Relaxed structures from a DFT study of these cases:
- tris(acetylacetonato)ruthenium adsorbed on a full inhibitor layer of acetic acid (bound by AcOH + OH* → C2H3O2* + H2O; 0.7 per nm²) on methylated amorphous SiO2 (a model of SiOCH), with 2.8 Si-CH3 and 1.4 OH per nm²
- the reaction O-H* + Ru(acac)3 → O-Ru(acac)2* + Hacac (Ru(acac)3 = tris(acetylacetonato)ruthenium) at a full inhibitor layer of acetic acid (bound by AcOH + OH* → C2H3O2* + H2O; 0.7 per nm²) on methylated amorphous SiO2 (a model of SiOCH), with 2.8 Si-CH3 and 1.4 OH per nm²
- the reaction [C2H3O2]* + Ru(acac)3 → acac* + [C2H3O2]Ru(acac)2 (Ru(acac)3 = tris(acetylacetonato)ruthenium) at a full inhibitor layer of acetic acid (bound by AcOH + OH* → C2H3O2* + H2O; 0.7 per nm²) on methylated amorphous SiO2 (a model of SiOCH), with 2.8 Si-CH3 and 1.4 OH per nm²

They can include metastable forms and reference structures, such as a clean host or a free molecule. Learned potentials proposed many of the starting structures, and made any amorphous part.

A slab (C21H43O63RuSi29, net moment 1 μB), relaxed in r2SCAN+rVV10 with the first 34 atoms held:
157
Lattice="12.0481 0 0 -0.1842 12.0409 0 0 0 32.5" pbc="T T F"
H 6.495 8.504 6
H 1.397 2.37 6.221
H 5.891 4.253 6.189
H 11.44 11.547 6.236
O 0.269 11.591 6.618
O 0.771 2.226 6.933
O 8.161 3.645 7.092
H 10.633 4.226 7.212
Si 6.606 3.958 7.436
Si 6.571 8.685 7.449
Si 0.771 0.764 7.654
O 7.192 10.182 7.744
H 2.94 4.14 7.884
Si 9.444 3.98 8.027
O 5.941 2.668 8.148
O 7.549 7.546 8.092
O 5.076 8.57 8.086
O 2.237 0.405 8.21
O 6.488 5.182 8.481
O 9.145 0.083 8.704
O 11.695 0.874 8.784
O 9.067 5.368 8.81
O 3.884 10.753 8.875
O 9.703 2.679 8.951
Si 7.654 6.183 8.968
Si 7.948 10.878 9.001
Si 3.326 0.06 9.347
Si 10.2 1.178 9.301
Si 4.285 9.267 9.312
O 8.806 9.659 9.647
O 2.968 8.441 9.835
O 6.863 11.426 10.101
O 5.329 9.28 10.562
O 2.308 11.819 10.685
Si 3.012 4.294 9.329
O 3.008 5.888 9.47
O 4.475 1.163 9.661
Si 5.365 2.514 9.669
O 4.38 3.743 9.992
O 1.797 3.586 10.139
O 7.301 6.46 10.514
Si 2.851 7.024 10.576
O 6.534 2.633 10.81
O 10.319 1.083 10.905
Si 9.198 9.478 11.215
O 1.403 6.807 11.275
O 11.718 3.256 11.534
O 10.675 10.015 11.499
O 4.135 7.03 11.58
Si 1.29 3.306 11.654
O 9.016 7.963 11.714
Si 7.086 11.464 11.716
Si 10.465 2.327 11.927
O 9.038 3.148 11.887
Si 4.972 8.397 11.92
Si 7.571 2.408 12.038
Si 7.675 7.084 11.95
Si 1.998 0.284 12.135
O 7.929 0.845 12.052
O 8.172 10.35 12.1
O 1.954 1.923 12.211
O 0.309 11.811 12.296
O 6.412 7.958 12.516
O 1.663 4.578 12.618
Si 1.14 6.127 12.728
Si 11.452 10.589 12.791
O 5.86 11.273 12.753
O 3.993 9.236 12.889
O 8.015 5.952 13.023
O 2.749 11.593 13.232
O 11.674 6.153 13.312
O 0.283 9.337 13.299
O 10.778 1.807 13.42
O 7.057 2.748 13.54
H 9.191 3.894 13.72
O 1.925 7.146 13.738
O 10.431 11.222 13.909
Si 3.345 10.272 13.962
H 4.613 3.463 14.339
Si 1.137 8.453 14.357
Si 5.947 11.252 14.42
Si 10.292 0.679 14.463
H 3.109 2.549 14.506
O 9.162 4.268 14.611
Si 8.484 5.76 14.576
H 3.122 4.328 14.681
H 7.002 9.104 14.728
H 8.246 10.346 14.723
O 8.748 0.96 14.774
O 6.21 0.732 14.946
Si 7.376 1.856 14.912
C 3.664 3.406 14.884
Si 11.293 6.455 14.906
O 2.271 9.47 14.889
O 9.705 6.784 14.969
O 4.508 10.729 14.965
C 7.239 10.116 15.061
O 1.072 0.456 15.268
H 6.166 5.535 15.336
H 11.619 4.092 15.447
O 0.06 7.816 15.387
C 7.061 6.051 15.69
H 6.835 7.12 15.71
O 11.027 0.908 15.932
C 11.843 5.036 15.945
H 0.868 5.099 16.145
C 0.304 0.749 16.152
H 7.219 10.129 16.154
H 3.667 1.195 16.314
C 3.93 3.286 16.351
C 7.362 2.758 16.502
H 6.59 3.522 16.566
H 8.324 3.225 16.699
H 7.23 5.732 16.718
O 4.23 4.394 16.933
H 11.325 5.035 16.905
C 3.907 2.033 16.954
H 3.58 8.676 17.157
H 7.155 2.028 17.289
C 0.685 0.999 17.576
H 1.054 2.025 17.663
H 1.511 0.345 17.848
H 4.013 11.665 17.872
H 2.157 9.058 18.138
H 11.886 0.867 18.245
C 3.136 8.582 18.151
C 4.313 1.744 18.266
C 3.063 7.132 18.53
H 8.511 6.534 18.63
O 4.198 6.55 18.616
C 4.428 0.307 18.688
H 0.956 7.193 18.714
O 6.372 4.867 18.801
C 1.817 6.538 18.77
H 3.793 9.109 18.847
Ru 4.374 4.586 18.911
H 8.922 4.839 18.866
H 5.442 0.113 19.045
H 11.931 3.876 18.958
O 4.644 2.599 19.146
O 2.416 4.248 19.1
C 1.561 5.199 19.089
H 11.49 5.57 19.291
C 8.484 5.713 19.352
H 3.756 0.118 19.53
C 0.172 4.787 19.483
C 7.057 5.416 19.717
H 9.081 5.988 20.219
H 0.168 4.557 20.553
O 4.372 4.889 20.887
C 6.598 5.73 21.007
C 5.338 5.435 21.525
H 7.311 6.18 21.683
C 5.032 5.738 22.962
H 4.16 6.393 23.013
H 4.766 4.814 23.477
H 5.869 6.208 23.472

A slab (C21H43O63RuSi29, net moment 1 μB), relaxed in r2SCAN+rVV10 with the first 34 atoms held:
157
Lattice="12.0481 0 0 -0.1842 12.0409 0 0 0 32.5" pbc="T T F"
H 6.495 8.504 6
H 1.397 2.37 6.221
H 5.891 4.253 6.189
H 11.44 11.547 6.236
O 0.269 11.591 6.618
O 0.771 2.226 6.933
O 8.161 3.645 7.092
H 10.633 4.226 7.212
Si 6.606 3.958 7.436
Si 6.571 8.685 7.449
Si 0.771 0.764 7.654
O 7.192 10.182 7.744
H 2.94 4.14 7.884
Si 9.444 3.98 8.027
O 5.941 2.668 8.148
O 7.549 7.546 8.092
O 5.076 8.57 8.086
O 2.237 0.405 8.21
O 6.488 5.182 8.481
O 9.145 0.083 8.704
O 11.695 0.874 8.784
O 9.067 5.368 8.81
O 3.884 10.753 8.875
O 9.703 2.679 8.951
Si 7.654 6.183 8.968
Si 7.948 10.878 9.001
Si 3.326 0.06 9.347
Si 10.2 1.178 9.301
Si 4.285 9.267 9.312
O 8.806 9.659 9.647
O 2.968 8.441 9.835
O 6.863 11.426 10.101
O 5.329 9.28 10.562
O 2.308 11.819 10.685
Si 3.014 4.295 9.332
O 3.008 5.89 9.471
O 4.475 1.163 9.661
Si 5.367 2.514 9.668
O 4.384 3.744 9.992
O 1.803 3.589 10.153
O 7.301 6.458 10.516
Si 2.85 7.024 10.581
O 6.544 2.632 10.8
O 10.331 1.091 10.904
Si 9.2 9.479 11.214
O 1.41 6.789 11.295
O 10.682 10.004 11.491
O 11.733 3.262 11.56
O 4.136 7.033 11.582
Si 1.307 3.305 11.67
O 9.015 7.964 11.713
Si 7.09 11.47 11.717
Si 10.476 2.329 11.934
O 9.049 3.153 11.887
Si 7.672 7.09 11.948
Si 4.97 8.402 11.92
O 7.946 0.849 12.043
Si 7.581 2.411 12.028
Si 1.997 0.279 12.135
O 8.169 10.348 12.096
O 1.963 1.917 12.222
O 0.305 11.812 12.292
O 6.41 7.962 12.516
O 1.704 4.566 12.645
Si 1.17 6.112 12.756
Si 11.447 10.59 12.789
O 5.865 11.298 12.756
O 3.995 9.243 12.887
O 8.006 5.966 13.033
O 2.751 11.592 13.23
O 0.284 9.343 13.304
O 10.776 1.799 13.426
O 11.713 6.107 13.367
O 7.053 2.757 13.521
H 9.197 3.908 13.709
O 1.944 7.155 13.749
O 10.383 11.215 13.87
Si 3.353 10.279 13.966
Si 1.149 8.465 14.358
Si 5.947 11.276 14.426
Si 10.271 0.665 14.455
H 4.158 2.977 14.488
O 9.184 4.287 14.598
Si 8.516 5.78 14.569
H 7.019 9.135 14.662
H 8.257 10.378 14.742
O 8.736 0.983 14.781
Si 7.364 1.881 14.903
H 2.491 3.289 14.937
Si 11.318 6.464 14.945
O 2.29 9.467 14.894
O 6.201 0.755 14.957
H 3.117 1.62 14.97
O 9.731 6.807 14.959
C 7.244 10.131 15.046
O 4.518 10.732 14.962
C 3.357 2.662 15.164
O 0.968 0.094 15.253
H 6.228 5.559 15.439
O 0.084 7.83 15.399
H 11.471 4.137 15.728
C 7.129 6.1 15.73
H 6.904 7.169 15.714
O 11.014 0.848 15.922
C 0.263 0.511 16.141
H 0.878 5.071 16.148
C 11.835 5.103 16.076
H 7.193 10.1 16.136
H 6.548 3.608 16.422
H 3.85 4.946 16.393
C 7.32 2.841 16.455
C 3.776 2.834 16.593
H 8.278 3.311 16.665
H 7.382 5.828 16.756
C 4.024 4.13 17.084
H 11.447 5.273 17.083
O 3.907 1.76 17.263
H 7.058 2.173 17.278
H 2.771 9.768 17.436
C 0.679 0.747 17.546
H 8.244 0.12 17.571
H 0.793 1.823 17.702
H 1.637 0.281 17.754
H 4.76 6.543 17.774
H 11.957 0.403 18.236
H 5.772 9.9 18.233
C 4.58 4.46 18.32
H 7.974 10.62 18.445
H 3.724 8.768 18.535
C 3.146 9.687 18.462
C 5.361 10.854 18.532
C 7.727 11.679 18.495
C 4.901 5.893 18.634
C 6.256 11.911 18.689
C 3.976 10.901 18.753
O 6.133 1.077 18.98
H 5.932 5.967 18.984
H 2.289 9.65 19.134
Ru 4.249 1.749 19.23
O 3.328 11.907 19.184
H 8.461 0.105 19.313
O 4.877 3.638 19.261
O 2.41 2.477 19.457
H 4.262 6.231 19.454
H 0.734 4.466 19.663
H 11.963 2.977 20.103
C 0.67 3.694 20.433
C 1.998 3.005 20.551
O 4.575 1.666 21.206
H 0.351 4.142 21.371
C 2.659 2.96 21.777
C 3.861 2.286 22.054
H 2.167 3.439 22.612
C 4.383 2.25 23.461
H 5.339 2.777 23.499
H 4.575 1.217 23.751
H 3.695 2.705 24.17

A slab (C21H43O63RuSi29, net moment 1 μB), relaxed in r2SCAN+rVV10 with the first 34 atoms held:
157
Lattice="12.0481 0 0 -0.1842 12.0409 0 0 0 32.5" pbc="T T F"
H 6.495 8.504 6
H 1.397 2.37 6.221
H 5.891 4.253 6.189
H 11.44 11.547 6.236
O 0.269 11.591 6.618
O 0.771 2.226 6.933
O 8.161 3.645 7.092
H 10.633 4.226 7.212
Si 6.606 3.958 7.436
Si 6.571 8.685 7.449
Si 0.771 0.764 7.654
O 7.192 10.182 7.744
H 2.94 4.14 7.884
Si 9.444 3.98 8.027
O 5.941 2.668 8.148
O 7.549 7.546 8.092
O 5.076 8.57 8.086
O 2.237 0.405 8.21
O 6.488 5.182 8.481
O 9.145 0.083 8.704
O 11.695 0.874 8.784
O 9.067 5.368 8.81
O 3.884 10.753 8.875
O 9.703 2.679 8.951
Si 7.654 6.183 8.968
Si 7.948 10.878 9.001
Si 3.326 0.06 9.347
Si 10.2 1.178 9.301
Si 4.285 9.267 9.312
O 8.806 9.659 9.647
O 2.968 8.441 9.835
O 6.863 11.426 10.101
O 5.329 9.28 10.562
O 2.308 11.819 10.685
Si 3.013 4.296 9.33
O 3.012 5.89 9.473
O 4.476 1.162 9.661
Si 5.365 2.514 9.668
O 4.379 3.742 9.991
O 1.795 3.592 10.14
O 7.302 6.458 10.516
Si 2.849 7.025 10.58
O 6.534 2.636 10.809
O 10.322 1.084 10.904
Si 9.199 9.476 11.214
O 1.401 6.805 11.282
O 11.719 3.261 11.535
O 10.679 10.005 11.494
O 4.131 7.035 11.587
Si 1.29 3.31 11.654
O 9.012 7.964 11.716
Si 7.09 11.466 11.715
Si 10.467 2.329 11.926
O 9.04 3.151 11.884
Si 4.969 8.402 11.921
O 7.934 0.848 12.045
Si 7.573 2.41 12.036
Si 7.67 7.087 11.952
Si 1.996 0.286 12.133
O 8.178 10.355 12.098
O 1.953 1.924 12.209
O 0.306 11.814 12.286
O 6.41 7.965 12.515
O 1.671 4.577 12.623
Si 1.145 6.125 12.738
Si 11.456 10.588 12.783
O 5.866 11.276 12.753
O 3.992 9.244 12.889
O 7.998 5.96 13.034
O 2.746 11.597 13.232
O 11.682 6.144 13.33
O 0.3 9.344 13.289
O 10.78 1.806 13.417
O 7.063 2.748 13.538
H 9.189 3.914 13.716
O 1.929 7.149 13.744
O 10.432 11.217 13.9
Si 3.345 10.279 13.964
H 4.595 3.437 14.333
Si 1.144 8.461 14.356
Si 5.95 11.254 14.418
Si 10.295 0.673 14.456
H 3.067 2.564 14.48
O 9.157 4.28 14.61
Si 8.482 5.773 14.582
H 3.134 4.335 14.71
H 6.993 9.102 14.744
H 8.244 10.337 14.724
O 8.752 0.957 14.767
O 6.215 0.734 14.944
Si 7.382 1.855 14.908
C 3.648 3.391 14.882
Si 11.292 6.473 14.916
O 2.277 9.474 14.896
O 9.703 6.803 14.958
O 4.51 10.738 14.964
C 7.237 10.116 15.065
O 1.07 0.398 15.264
H 6.176 5.556 15.401
O 0.059 7.836 15.384
H 11.471 4.131 15.635
C 7.085 6.063 15.729
H 6.868 7.133 15.77
O 11.032 0.888 15.926
C 11.824 5.092 16.009
H 0.865 5.072 16.101
C 0.3 0.677 16.153
H 3.625 1.132 16.239
H 7.218 10.141 16.157
C 3.922 3.218 16.341
C 7.367 2.76 16.493
H 6.6 3.529 16.546
H 8.33 3.225 16.694
H 7.29 5.732 16.747
C 3.888 1.945 16.901
O 4.241 4.302 16.957
H 11.418 5.239 17.011
H 7.151 2.041 17.287
H 3.464 8.585 17.376
C 0.672 0.84 17.591
H 1.086 1.842 17.736
H 4.073 11.542 17.712
H 1.463 0.135 17.84
H 11.86 0.713 18.243
C 4.322 1.606 18.192
C 3.113 8.437 18.401
H 2.142 8.917 18.506
C 4.425 0.155 18.565
O 4.202 6.393 18.726
C 3.061 6.969 18.703
O 6.389 4.734 18.83
H 8.912 4.804 18.783
H 8.498 6.513 18.792
H 11.939 3.708 18.883
Ru 4.398 4.419 18.941
C 1.824 6.351 18.935
H 0.96 7.001 18.938
H 5.226 11.999 18.991
O 4.683 2.428 19.094
O 2.442 4.05 19.12
H 3.836 8.921 19.06
C 1.579 4.992 19.166
H 3.511 11.97 19.348
H 11.512 5.345 19.431
C 8.49 5.602 19.396
C 0.191 4.542 19.519
C 7.074 5.257 19.762
H 9.113 5.762 20.273
H 0.19 4.176 20.548
O 4.409 4.637 20.93
C 6.621 5.51 21.067
C 5.372 5.173 21.583
H 7.333 5.946 21.755
C 5.075 5.406 23.034
H 4.18 6.024 23.124
H 4.851 4.453 23.516
H 5.901 5.886 23.554

A slab (C6H22O57Si29), relaxed in r2SCAN+rVV10 with the first 34 atoms held:
114
Lattice="12.0481 0 0 -0.1842 12.0409 0 0 0 25" pbc="T T F"
H 6.495 8.504 6
H 1.397 2.37 6.221
H 5.891 4.253 6.189
H 11.44 11.547 6.235
O 0.269 11.591 6.618
O 0.771 2.226 6.933
O 8.161 3.645 7.092
H 10.633 4.226 7.212
Si 6.606 3.958 7.436
Si 6.571 8.685 7.449
Si 0.771 0.764 7.654
O 7.192 10.182 7.744
H 2.94 4.14 7.884
Si 9.444 3.98 8.027
O 5.941 2.668 8.148
O 7.549 7.546 8.092
O 5.076 8.57 8.086
O 2.237 0.405 8.21
O 6.488 5.182 8.481
O 9.145 0.083 8.704
O 11.695 0.874 8.784
O 9.067 5.368 8.81
O 3.884 10.753 8.875
O 9.703 2.679 8.951
Si 7.654 6.183 8.968
Si 7.948 10.878 9.001
Si 3.326 0.06 9.347
Si 10.2 1.178 9.301
Si 4.285 9.267 9.312
O 8.806 9.659 9.647
O 2.968 8.441 9.835
O 6.863 11.426 10.101
O 5.329 9.28 10.562
O 2.308 11.819 10.685
Si 3.013 4.296 9.332
O 3.006 5.891 9.468
O 4.475 1.164 9.66
Si 5.365 2.515 9.667
O 4.384 3.746 9.99
O 1.804 3.592 10.154
O 7.306 6.458 10.517
Si 2.85 7.023 10.579
O 6.54 2.63 10.803
O 10.323 1.09 10.905
Si 9.2 9.479 11.214
O 1.409 6.791 11.291
O 10.677 10.018 11.495
O 11.732 3.261 11.552
O 4.139 7.029 11.577
Si 1.306 3.307 11.672
O 9.016 7.965 11.719
Si 7.089 11.466 11.714
Si 10.472 2.334 11.927
O 9.043 3.154 11.882
Si 4.969 8.399 11.92
Si 7.576 2.412 12.031
Si 7.673 7.089 11.951
Si 2.003 0.284 12.138
O 7.932 0.847 12.06
O 8.174 10.352 12.097
O 1.966 1.921 12.221
O 0.308 11.82 12.294
O 6.41 7.962 12.517
O 1.691 4.57 12.646
O 5.86 11.27 12.743
Si 1.16 6.116 12.752
Si 11.447 10.602 12.789
O 3.987 9.232 12.886
O 8.002 5.962 13.037
O 2.757 11.587 13.225
O 0.275 9.349 13.302
O 10.765 1.813 13.423
O 11.698 6.117 13.354
O 7.059 2.763 13.53
H 9.204 3.888 13.723
O 1.929 7.16 13.747
O 10.404 11.233 13.893
Si 3.349 10.272 13.963
Si 1.139 8.47 14.357
Si 5.948 11.253 14.409
Si 10.277 0.685 14.463
O 9.168 4.266 14.613
Si 8.503 5.762 14.575
H 8.256 10.351 14.667
O 8.742 0.993 14.804
H 7.007 9.119 14.767
O 6.196 0.737 14.927
Si 7.353 1.866 14.896
Si 11.306 6.469 14.934
O 2.272 9.48 14.892
O 9.715 6.791 14.965
O 4.523 10.713 14.957
C 7.262 10.141 15.051
O 1.035 0.335 15.206
H 6.221 5.487 15.418
O 0.063 7.838 15.39
H 11.407 4.153 15.745
C 7.108 6.036 15.737
H 6.859 7.099 15.755
O 11.037 0.911 15.922
H 0.883 5.023 16.031
C 11.841 5.105 16.05
C 0.318 0.724 16.093
H 7.282 10.198 16.142
C 7.251 2.758 16.494
H 6.334 3.342 16.571
H 8.106 3.402 16.676
H 7.356 5.738 16.756
H 11.542 5.313 17.08
H 7.218 1.991 17.271
C 0.761 1.067 17.478
H 1.818 0.845 17.593
H 0.578 2.129 17.654
H 0.169 0.512 18.206

A slab (C6H22O57Si29), relaxed in r2SCAN+rVV10 with the first 34 atoms held:
114
Lattice="12.0481 0 0 -0.1842 12.0409 0 0 0 25" pbc="T T F"
H 6.495 8.504 6
H 1.397 2.37 6.221
H 5.891 4.253 6.189
H 11.44 11.547 6.235
O 0.269 11.591 6.618
O 0.771 2.226 6.933
O 8.161 3.645 7.092
H 10.633 4.226 7.212
Si 6.606 3.958 7.436
Si 6.571 8.685 7.449
Si 0.771 0.764 7.654
O 7.192 10.182 7.744
H 2.94 4.14 7.884
Si 9.444 3.98 8.027
O 5.941 2.668 8.148
O 7.549 7.546 8.092
O 5.076 8.57 8.086
O 2.237 0.405 8.21
O 6.488 5.182 8.481
O 9.145 0.083 8.704
O 11.695 0.874 8.784
O 9.067 5.368 8.81
O 3.884 10.753 8.875
O 9.703 2.679 8.951
Si 7.654 6.183 8.968
Si 7.948 10.878 9.001
Si 3.326 0.06 9.347
Si 10.2 1.178 9.301
Si 4.285 9.267 9.312
O 8.806 9.659 9.647
O 2.968 8.441 9.835
O 6.863 11.426 10.101
O 5.329 9.28 10.562
O 2.308 11.819 10.685
Si 3.013 4.296 9.328
O 3.019 5.892 9.454
O 4.47 1.163 9.655
Si 5.36 2.513 9.663
O 4.379 3.744 9.989
O 1.799 3.604 10.153
O 7.306 6.453 10.517
Si 2.857 7.02 10.566
O 6.524 2.616 10.796
O 10.328 1.104 10.907
Si 9.185 9.48 11.22
O 1.408 6.789 11.264
O 11.716 3.287 11.538
O 10.656 10.026 11.516
O 4.137 7.025 11.575
Si 1.288 3.313 11.664
O 9.009 7.964 11.731
Si 7.083 11.481 11.714
O 9.012 3.17 11.79
Si 10.436 2.38 11.909
Si 4.976 8.391 11.918
Si 7.574 2.434 12.018
Si 7.68 7.063 11.956
Si 1.992 0.286 12.133
O 7.922 0.858 12.085
O 8.154 10.351 12.099
O 1.946 1.925 12.216
O 0.298 11.823 12.298
O 6.41 7.93 12.523
O 1.674 4.576 12.646
Si 1.152 6.126 12.722
O 5.843 11.275 12.729
Si 11.416 10.629 12.807
O 3.997 9.224 12.891
O 8.032 5.915 13.02
O 2.743 11.581 13.22
O 11.68 6.148 13.306
O 10.74 1.863 13.409
O 0.225 9.375 13.352
O 7.028 2.798 13.503
O 1.907 7.173 13.724
O 10.368 11.286 13.894
Si 3.347 10.27 13.957
Si 1.123 8.477 14.356
Si 5.938 11.271 14.392
Si 10.251 0.745 14.453
Si 8.474 5.735 14.57
H 7.083 9.163 14.65
O 9.067 4.207 14.695
O 8.733 1.079 14.849
H 8.264 10.456 14.757
O 6.191 0.758 14.894
Si 7.319 1.92 14.872
Si 11.306 6.461 14.887
O 2.272 9.471 14.886
O 9.712 6.734 14.97
C 7.255 10.167 15.039
O 4.517 10.727 14.95
O 1.006 0.254 15.22
H 9.74 4.059 15.361
H 11.769 4.079 15.396
H 6.176 5.486 15.358
O 0.063 7.806 15.394
H 6.737 7.148 15.517
C 7.029 6.104 15.645
O 11.043 0.983 15.9
C 11.861 5.029 15.931
C 0.306 0.709 16.088
H 7.184 10.131 16.129
H 0.872 5.151 16.174
H 6.146 3.373 16.446
C 7.073 2.798 16.47
H 7.238 5.942 16.704
H 7.88 3.459 16.771
H 11.319 4.967 16.878
H 6.952 2.025 17.232
C 0.758 1.044 17.473
H 1.795 0.748 17.605
H 0.652 2.118 17.635
H 0.119 0.545 18.203

A slab (C21H43O63RuSi29, net moment 1 μB), relaxed in r2SCAN+rVV10 with the first 34 atoms held:
157
Lattice="12.0481 0 0 -0.1842 12.0409 0 0 0 32.5" pbc="T T F"
H 6.495 8.504 6
H 1.397 2.37 6.221
H 5.891 4.253 6.189
H 11.44 11.547 6.236
O 0.269 11.591 6.618
O 0.771 2.226 6.933
O 8.161 3.645 7.092
H 10.633 4.226 7.212
Si 6.606 3.958 7.436
Si 6.571 8.685 7.449
Si 0.771 0.764 7.654
O 7.192 10.182 7.744
H 2.94 4.14 7.884
Si 9.444 3.98 8.027
O 5.941 2.668 8.148
O 7.549 7.546 8.092
O 5.076 8.57 8.086
O 2.237 0.405 8.21
O 6.488 5.182 8.481
O 9.145 0.083 8.704
O 11.695 0.874 8.784
O 9.067 5.368 8.81
O 3.884 10.753 8.875
O 9.703 2.679 8.951
Si 7.654 6.183 8.968
Si 7.948 10.878 9.001
Si 3.326 0.06 9.347
Si 10.2 1.178 9.301
Si 4.285 9.267 9.312
O 8.806 9.659 9.647
O 2.968 8.441 9.835
O 6.863 11.426 10.101
O 5.329 9.28 10.562
O 2.308 11.819 10.685
Si 3.034 4.287 9.322
O 3.058 5.883 9.447
O 4.473 1.159 9.658
Si 5.366 2.506 9.656
O 4.393 3.738 9.998
O 1.822 3.561 10.121
O 7.329 6.344 10.56
Si 2.868 7.014 10.551
O 6.563 2.614 10.744
O 10.365 1.107 10.904
O 1.402 6.756 11.205
Si 9.166 9.461 11.215
O 11.764 3.289 11.544
Si 1.335 3.286 11.642
O 4.122 7.042 11.587
O 8.999 7.924 11.61
O 10.638 9.981 11.564
O 9.068 3.203 11.719
Si 7.092 11.502 11.723
Si 10.473 2.394 11.888
Si 7.636 2.453 11.938
Si 4.991 8.39 11.926
O 7.979 0.876 12.023
Si 7.699 7.026 11.984
Si 1.954 0.255 12.123
O 8.128 10.333 12.099
O 1.947 1.89 12.215
O 0.261 11.791 12.284
O 6.428 7.93 12.491
O 1.785 4.551 12.588
Si 1.196 6.076 12.66
Si 11.393 10.606 12.843
O 5.878 11.384 12.796
O 4.07 9.241 12.944
O 2.657 11.508 13.209
O 11.741 6.001 13.272
O 8.104 6.107 13.253
O 10.708 1.898 13.41
O 7.118 2.865 13.408
O 0.193 9.367 13.454
O 1.928 7.158 13.641
H 10.152 8.3 13.794
O 10.361 11.306 13.915
H 8.59 9.083 13.972
Si 3.318 10.25 13.969
Si 10.21 0.766 14.434
Si 1.112 8.386 14.364
C 9.285 8.4 14.444
Si 5.845 11.462 14.461
Si 8.608 6.711 14.723
O 8.67 1.048 14.782
Si 7.337 2.027 14.798
O 6.099 0.98 14.916
Si 11.532 6.085 14.913
O 2.277 9.385 14.895
O 4.403 10.897 14.958
O 0.982 0.488 15.191
O 9.964 5.882 15.227
H 6.855 9.373 15.221
H 8.089 10.648 15.195
H 0.121 3.776 15.368
O 0.11 7.575 15.379
H 9.606 8.833 15.39
C 7.044 10.435 15.381
H 1.509 4.849 15.607
C 0.433 4.747 15.762
O 7.458 6.591 15.821
O 10.968 1.017 15.906
C 0.251 0.87 16.069
H 6.722 4.015 16.072
C 7.433 3.197 16.188
H 8.425 3.656 16.227
H 6.827 10.621 16.437
H 0.236 4.754 16.837
H 3.992 9.941 17.039
H 7.245 2.698 17.139
H 4.351 3.557 17.201
H 10.233 10.262 17.174
C 0.693 1.23 17.454
H 1.777 1.191 17.518
H 10.614 7.197 17.509
O 5.84 8.286 17.494
O 8.546 8.509 17.577
H 2.654 8.898 17.575
H 8.937 11.388 17.564
H 0.324 2.225 17.709
C 4.611 7.991 17.656
C 3.693 9.172 17.749
H 3.006 6.618 17.818
C 4.085 6.696 17.799
Ru 7.291 6.953 17.756
C 4.799 5.508 17.934
C 4.066 4.202 18.036
H 2.986 4.34 18.023
O 6.077 5.399 18.003
C 9.563 10.588 17.97
H 0.252 0.527 18.164
O 8.695 5.524 18.279
C 8.698 9.445 18.421
C 10.76 6.733 18.484
C 9.916 5.514 18.62
H 11.813 6.511 18.645
H 8.123 4.068 18.84
H 3.783 9.589 18.758
H 10.141 10.995 18.799
H 4.362 3.687 18.953
C 10.455 4.326 19.186
H 10.436 7.467 19.231
O 8.369 3.218 19.303
H 11.509 4.29 19.423
H 10.007 1.165 19.464
C 9.67 3.246 19.51
O 7.084 7.334 19.715
C 8.149 9.461 19.714
C 10.195 2.006 20.135
H 11.261 2.077 20.336
C 7.406 8.431 20.29
H 8.366 10.323 20.331
H 9.656 1.804 21.063
H 5.85 8.5 21.738
C 6.942 8.542 21.714
H 7.275 9.464 22.185
H 7.306 7.687 22.285
